Relaxed structures: Fm-3m Rh(111) on Fd-3m TiW(111) [bcc (111)]

3 cells of Rh(111) on 1 of TiW(111), with [11-2] along [10-1]; the film is strained by −3.5% and −3.5% in the plane and +2.1% along its normal. The learned potential PET-MAD placed the film on the substrate, for up to three pairs of terminations. DFT then relaxed up to 6 Å on each side of the interface, with the rest of the substrate held and the rest of the film rigid, and the same atoms of each slab alone.

The interface (18 Rh, 8 Ti and 8 W atoms), relaxed in r2SCAN+rVV10:
34
Lattice="4.4839 0 0 -2.2419 3.8831 0 0 0 40.32" pbc="T T F"
W 2.242 3.878 6.929
W 2.245 1.29 7.639
Ti 0.002 2.585 8.325
Ti 2.242 3.882 9.401
W 2.241 1.292 10.295
W -0.001 2.588 11.201
Ti 0 0 12.107
Ti 2.242 1.294 13.022
W 0 2.589 13.937
W 0 0 14.852
Ti 2.238 1.297 15.759
Ti -0.027 2.606 16.712
W 4.463 0.014 17.595
W 2.225 1.306 18.45
Ti -0.018 2.602 19.513
Ti 4.471 0.011 20.312
Rh 2.23 1.306 21.009
Rh -0.007 2.601 22.008
Rh 4.48 0.002 22.562
Rh -0.76 1.318 24.605
Rh 1.49 2.564 24.614
Rh -0.712 3.882 24.593
Rh 0.742 1.273 26.832
Rh 2.985 2.581 26.828
Rh 0.753 3.871 26.827
Rh 2.239 1.277 29.062
Rh -0.003 2.571 29.062
Rh 2.239 3.865 29.062
Rh 3.731 1.269 31.269
Rh 1.488 2.564 31.269
Rh -0.753 3.858 31.269
Rh 0.743 1.271 33.47
Rh 2.985 2.565 33.47
Rh 0.743 3.86 33.47

The slab of Fd-3m TiW(111) [bcc (111)] alone (8 Ti and 8 W atoms), relaxed in r2SCAN+rVV10:
16
Lattice="4.4839 0 0 -2.2419 3.8831 0 0 0 26.88" pbc="T T F"
W 2.242 3.878 6.816
W 2.245 1.29 7.526
Ti 0.002 2.585 8.213
Ti 2.242 3.882 9.288
W 2.241 1.292 10.182
W -0.001 2.588 11.088
Ti 0 0 11.994
Ti 2.242 1.294 12.909
W 0 2.589 13.825
W 0 0 14.74
Ti 2.224 1.305 15.676
Ti -0.036 2.609 16.537
W 4.461 0.013 17.504
W 2.206 1.315 18.421
Ti -0.022 2.602 19.159
Ti -2.203 3.863 20.098

The strained slab of Fm-3m Rh(111) alone (18 Rh atoms), relaxed in r2SCAN+rVV10:
18
Lattice="4.4839 0 0 -2.2419 3.8831 0 0 0 25.6" pbc="T T F"
Rh 0.009 0.015 7.25
Rh 2.25 1.309 7.25
Rh 0.009 2.604 7.25
Rh 1.499 0.009 9.455
Rh -0.743 1.303 9.455
Rh 1.499 2.598 9.455
Rh 2.993 0.009 11.671
Rh 0.751 1.303 11.671
Rh -1.491 2.598 11.671
Rh 2.24 1.293 13.916
Rh -0.002 2.587 13.916
Rh 2.24 3.882 13.916
Rh 3.732 1.286 16.122
Rh 1.49 2.58 16.122
Rh -0.752 3.874 16.122
Rh 0.744 1.287 18.323
Rh 2.986 2.582 18.323
Rh 0.744 3.876 18.323

The interface (18 Rh, 8 Ti and 8 W atoms), relaxed in r2SCAN+rVV10:
34
Lattice="4.4839 0 0 -2.2419 3.8831 0 0 0 40.32" pbc="T T F"
Ti -2.238 3.881 6.813
W 2.247 1.287 7.81
W 0.003 2.584 8.505
Ti 0 0 9.48
Ti 2.242 1.294 10.424
W -0.001 2.588 11.317
W 0 0 12.226
Ti 2.242 1.294 13.141
Ti 0 2.589 14.056
W 0 0 14.972
W 2.244 1.293 15.881
Ti -0.005 2.593 16.815
Ti 4.468 0.01 17.687
W 2.232 1.302 18.603
W -0.007 2.595 19.517
Ti 4.473 0.008 20.403
Rh 2.234 1.305 21.189
Rh -0.003 2.604 22.258
Rh 0.008 0.007 22.669
Rh 1.535 0.012 24.696
Rh -0.758 1.328 24.702
Rh 1.491 2.566 24.712
Rh 0.744 1.282 26.933
Rh 2.989 2.589 26.93
Rh 0.754 3.877 26.925
Rh 2.242 1.286 29.164
Rh 0 2.58 29.164
Rh 2.242 3.875 29.164
Rh 3.733 1.279 31.37
Rh 1.491 2.573 31.37
Rh -0.751 3.868 31.37
Rh 0.745 1.281 33.571
Rh 2.987 2.575 33.571
Rh 0.745 3.869 33.571

The slab of Fd-3m TiW(111) [bcc (111)] alone (8 Ti and 8 W atoms), relaxed in r2SCAN+rVV10:
16
Lattice="4.4839 0 0 -2.2419 3.8831 0 0 0 26.88" pbc="T T F"
Ti -2.238 3.881 6.654
W 2.247 1.287 7.652
W 0.003 2.584 8.347
Ti 0 0 9.322
Ti 2.242 1.294 10.265
W -0.001 2.588 11.159
W 0 0 12.067
Ti 2.242 1.294 12.983
Ti 0 2.589 13.898
W 0 0 14.813
W 2.25 1.291 15.733
Ti 0.013 2.582 16.64
Ti -0.002 0.003 17.578
W 2.244 1.295 18.536
W 0.019 2.579 19.221
Ti -2.231 3.879 20.224

The interface (18 Rh, 8 Ti and 8 W atoms), relaxed in r2SCAN+rVV10:
34
Lattice="4.4839 0 0 -2.2419 3.8831 0 0 0 40.32" pbc="T T F"
Ti -0.005 2.585 6.924
Ti 2.243 3.88 7.788
W 2.246 1.294 8.541
W -0.001 2.588 9.5
Ti 2.24 3.882 10.441
Ti 2.242 1.294 11.351
W 0 2.589 12.249
W 0 0 13.164
Ti 2.242 1.294 14.079
Ti 0 2.589 14.995
W 0.003 0.018 15.94
W 2.259 1.32 16.816
Ti 0.014 2.626 17.649
Ti 0.007 0.035 18.792
W 2.288 1.344 19.57
W 0.004 2.597 20.215
Rh 0.776 0.421 21.676
Rh 3.006 1.708 22.217
Rh 0.816 3.034 22.485
Rh 2.401 3.018 24.535
Rh 2.367 0.428 24.581
Rh 0.133 1.691 24.552
Rh 3.865 0.402 26.782
Rh 1.627 1.706 26.776
Rh -0.613 2.99 26.783
Rh 0.87 0.402 29.015
Rh 3.112 1.696 29.015
Rh 0.87 2.991 29.015
Rh 2.361 0.395 31.222
Rh 0.119 1.689 31.222
Rh 2.361 2.983 31.222
Rh 3.857 0.396 33.423
Rh 1.616 1.691 33.423
Rh -0.626 2.985 33.423

The slab of Fd-3m TiW(111) [bcc (111)] alone (8 Ti and 8 W atoms), relaxed in r2SCAN+rVV10:
16
Lattice="4.4839 0 0 -2.2419 3.8831 0 0 0 26.88" pbc="T T F"
Ti -0.005 2.585 6.815
Ti 2.243 3.88 7.68
W 2.246 1.294 8.432
W -0.001 2.588 9.391
Ti 2.24 3.882 10.333
Ti 2.242 1.294 11.242
W 0 2.589 12.14
W 0 0 13.055
Ti 2.242 1.294 13.971
Ti 0 2.589 14.886
W 4.476 0.005 15.817
W 2.235 1.299 16.695
Ti -0.015 2.599 17.586
Ti 4.458 0.016 18.654
W 2.227 1.304 19.336
W 0 2.59 20.044
